Relaxed structures from a DFT study of the aqueous cleavage of the In-O bond of In(OH)2(H2O)-OIn(OH)2(H2O) (a cluster model of In2O3) by water (helped by NH3); 3 further explicit waters, hydrolysis

They can include metastable forms and fragments. Learned potentials proposed many of the starting structures.

The reactants' complex (19 H, 2 In, 1 N and 11 O atoms, singlet), relaxed in B3LYP-D4 in a continuum of water:
33
pbc="F F F"
O -1.196 -1.696 -2.187
In 0.311 -2.154 -0.811
O 1.811 -1.256 -2.046
O 1.12 -4.047 -0.524
O 0.662 -0.692 0.738
In -0.778 0.729 1.458
O 0.642 2.284 0.489
O -1.947 -0.923 2.136
O -1.357 -2.87 0.605
O 2.191 2.572 2.742
N -1.261 1.035 -2.3
O -0.222 1.613 3.268
O -2.2 1.628 0.217
O 1.569 1.325 -1.847
H -2.043 -2.039 -1.866
H 2.688 -1.558 -1.766
H 1.931 -4.123 -1.049
H 1.374 2.441 1.133
H 1.056 1.945 -0.351
H -2.891 -0.703 2.124
H -1.639 -2.108 1.245
H -1.052 -3.598 1.168
H 2.868 1.89 2.861
H 1.343 2.167 3.089
H -1.297 -0.023 -2.341
H -1.69 1.338 -1.383
H -0.266 1.321 -2.313
H 1.486 -0.23 0.519
H -0.409 1.007 4.001
H -3.054 1.188 0.346
H 1.732 0.323 -1.927
H 2.278 1.765 -2.337
H -1.759 1.451 -3.091

The products' complex (19 H, 2 In, 1 N and 11 O atoms, singlet), relaxed in B3LYP-D4 in a continuum of water:
33
pbc="F F F"
O -0.732 1.885 0.502
In 0.98 1.081 1.755
O 1.765 2.961 2.115
O -0.521 0.476 3.11
O 2.152 -0.551 2.381
In -0.99 -0.802 -2.198
O -0.738 0.906 -3.362
O 0.832 -1.407 -1.368
O 1.885 0.743 -0.293
O 0.553 2.586 -1.81
N -1.55 -1.669 1.75
O -1.947 -2.266 -3.289
O -2.051 -0.152 -0.519
O 1.03 -2.645 1.059
H -0.362 2.319 -0.305
H 2.551 2.885 2.677
H -1.211 1.155 3.143
H -0.289 0.689 -4.193
H -1.287 1.121 0.139
H 1.403 -1.798 -2.047
H 1.53 -0.107 -0.71
H 1.58 1.461 -0.9
H 0.776 3.421 -2.246
H 0.083 2.009 -2.49
H -2.277 -2.254 2.168
H -1.253 -0.887 2.398
H -1.886 -1.217 0.867
H 3.041 -0.468 2.005
H -1.85 -3.118 -2.837
H -2.967 0.062 -0.751
H 1.479 -1.919 1.573
H 0.967 -2.273 0.144
H -0.697 -2.228 1.531
